Relaxed structures from a DFT study of the gas-phase silylation Ni(CH2CHCH2)2 + Si2H6 → Ni(CH2CHCH2)(SiH3) + SiH3CH2CHCH2

They can include metastable forms and fragments. Learned potentials proposed many of the starting structures.

A free molecule (3 C, 8 H, 1 Ni and 1 Si atoms, singlet), relaxed in ωB97X-D3(BJ):
13
pbc="F F F"
Ni -0.164 -0.875 0.001
C 0.338 0.954 -0.276
H 0.437 1.664 0.55
H -0.302 1.309 -1.094
C 1.468 0.115 -0.595
H 2.327 0.096 0.086
C 1.318 -0.911 -1.516
H 0.594 -0.823 -2.337
H 2.099 -1.667 -1.635
Si -1.716 -0.103 1.414
H -2.656 -1.191 1.854
H -1.146 0.457 2.68
H -2.596 0.976 0.866

The products' complex (6 C, 16 H, 1 Ni and 2 Si atoms, singlet), relaxed in ωB97X-D3(BJ):
25
pbc="F F F"
Ni 0.719 0.138 0.296
C 0.809 2.047 1.114
H -0.127 2.416 0.678
H 0.955 2.248 2.178
C 1.899 1.746 0.301
H 2.879 1.591 0.767
C 1.688 1.258 -1.028
H 0.877 1.693 -1.623
H 2.566 0.976 -1.615
C -0.298 -0.45 1.896
H 0.429 -0.653 2.69
H -1.083 0.267 2.153
C -0.487 -1.38 0.869
H 0.079 -2.316 0.922
C -1.777 -1.458 0.07
H -1.623 -2.082 -0.825
H -2.554 -1.968 0.668
Si -2.451 0.186 -0.53
H -3.74 -0.035 -1.239
H -1.494 0.826 -1.469
H -2.704 1.135 0.589
Si 1.232 -1.258 -1.387
H 2.702 -1.537 -1.381
H 0.899 -0.773 -2.761
H 0.606 -2.616 -1.333

The reactants' complex (6 C, 16 H, 1 Ni and 2 Si atoms, singlet), relaxed in ωB97X-D3(BJ):
25
pbc="F F F"
Ni -0.126 0.087 0.045
C -0.876 1.653 -1.294
H -0.243 1.516 -2.174
H -1.947 1.761 -1.485
C -0.335 2.092 -0.093
H -1 2.48 0.685
C 1.009 1.725 0.266
H 1.776 1.737 -0.515
H 1.365 2.035 1.251
C -1.348 -1.491 -0.145
H -1.96 -1.627 -1.041
H -0.82 -2.393 0.182
C -1.846 -0.591 0.86
H -2.691 0.059 0.613
C -1.075 -0.309 1.98
H -1.355 0.512 2.646
H -0.409 -1.065 2.405
Si 0.699 -0.95 -1.754
H 1.312 -2.294 -1.552
H 1.754 -0.067 -2.337
H -0.309 -1.118 -2.841
Si 1.767 -0.748 0.885
H 2.991 -0.667 0.036
H 1.53 -2.194 1.181
H 2.138 -0.142 2.197
